Relaxed structures from a DFT study of these cases:
- an inhibitor layer of isopropanol (bound by iPrOH → C3H7O* + ½ H2) on bare W(110)
- a full inhibitor layer of isopropanol (bound by iPrOH → C3H7O* + ½ H2) on bare W(110)

They can include metastable forms and reference structures, such as a clean host or a free molecule. Learned potentials proposed many of the starting structures, and made any amorphous part.

A slab (C15H35O5W84), relaxed in r2SCAN+rVV10 with the first 42 atoms held:
139
Lattice="12.9382 0 0 -5.9863 11.47 0 0 0 25" pbc="T T F"
W 3.862 0.273 6
W 11.586 0.819 6
W 6.373 1.365 6
W 1.159 1.912 6
W 8.883 2.458 6
W 3.669 3.004 6
W -1.545 3.55 6
W 6.179 4.096 6
W 0.965 4.643 6
W 8.69 5.189 6
W 3.476 5.735 6
W -1.738 6.281 6
W 5.986 6.827 6
W 0.772 7.374 6
W 8.497 7.92 6
W 3.283 8.466 6
W -1.931 9.012 6
W 5.793 9.558 6
W 0.579 10.104 6
W -4.635 10.651 6
W 3.09 11.197 6
W 0 0 8.235
W 7.724 0.546 8.235
W 2.51 1.092 8.235
W 10.235 1.639 8.235
W 5.021 2.185 8.235
W -0.193 2.731 8.235
W 7.531 3.277 8.235
W 2.317 3.823 8.235
W 10.042 4.37 8.235
W 4.828 4.916 8.235
W -0.386 5.462 8.235
W 7.338 6.008 8.235
W 2.124 6.554 8.235
W -3.09 7.101 8.235
W 4.635 7.647 8.235
W -0.579 8.193 8.235
W 7.145 8.739 8.235
W 1.931 9.285 8.235
W -3.283 9.832 8.235
W 4.441 10.378 8.235
W -0.772 10.924 8.235
W 3.861 0.278 10.452
W 11.579 0.819 10.459
W 6.374 1.37 10.482
W 1.152 1.892 10.481
W 8.884 2.464 10.465
W 3.666 2.998 10.486
W -1.545 3.546 10.487
W 6.173 4.092 10.489
W 0.962 4.633 10.472
W 8.686 5.176 10.458
W 3.477 5.744 10.469
W -1.741 6.264 10.475
W 5.979 6.821 10.463
W 0.774 7.386 10.465
W 8.496 7.917 10.477
W 3.284 8.468 10.488
W -1.935 9.006 10.477
W 5.79 9.558 10.49
W 0.574 10.106 10.452
W -4.64 10.651 10.502
W 3.085 11.185 10.48
W 7.72 0.527 12.612
W 10.172 1.575 12.617
W -0.277 2.753 12.649
W 2.288 3.795 12.614
W -0.372 5.534 12.641
W 7.344 6.006 12.596
W 2.098 6.462 12.617
W -0.528 8.183 12.614
W -3.188 9.861 12.61
W -0.749 10.92 12.619
W 12.912 0.009 12.707
W 2.51 1.123 12.699
W 4.962 2.1 12.652
W 7.55 3.297 12.69
W 9.969 4.37 12.679
W 4.834 4.95 12.687
W -3.12 7.082 12.66
W 4.666 7.598 12.687
W 7.159 8.684 12.664
W 1.933 9.244 12.683
W 4.499 10.425 12.656
O 5.776 3.433 14.072
O -1.226 4.244 14.079
O -4.004 8.574 14.069
O 3.655 9.063 14.063
O 1.332 0.273 14.319
H 0.745 1.972 15.287
C 5.674 3.206 15.524
C -1.361 4.486 15.517
C -3.969 8.64 15.532
C 3.732 9.052 15.529
C 1.091 0.962 15.563
H 5.302 2.179 15.626
H 3.724 4.123 15.592
H -2.01 5.369 15.577
H 0.425 5.685 15.636
H 3.331 6.931 15.58
H -1.969 9.454 15.594
H 3.75 11.209 15.642
H 12.054 0.123 15.732
H 3.139 1.586 15.705
H 7.722 2.578 15.663
H 9.919 3.128 15.661
H 7.128 7.523 15.669
H -2.04 7.696 15.729
H 4.803 8.947 15.741
H 8.592 6.542 15.814
H 1.901 7.957 15.805
H -4.433 9.6 15.762
H 2.15 10.48 15.84
H 11.488 2.394 15.999
H 0.684 3.976 16.002
H 7.465 4.31 15.956
H 5.066 5.211 15.989
C 2.965 7.853 16.042
C -2.54 8.625 16.021
C 7.054 3.312 16.124
C 10.888 3.294 16.136
C 4.689 4.191 16.103
C -0.013 4.809 16.121
C 8.14 7.502 16.083
C 3.212 10.362 16.075
C 2.394 1.08 16.324
C 0.005 0.261 16.353
H 2.781 0.092 16.586
H 7.283 10.753 16.711
H 3.08 7.776 17.126
H -2.528 8.706 17.111
H -0.264 0.863 17.225
H 2.245 1.654 17.243
H 7.01 3.121 17.199
H 10.737 3.459 17.206
H 4.54 3.985 17.166
H -0.137 5.018 17.186
H 8.083 7.576 17.172
H 3.34 10.375 17.16
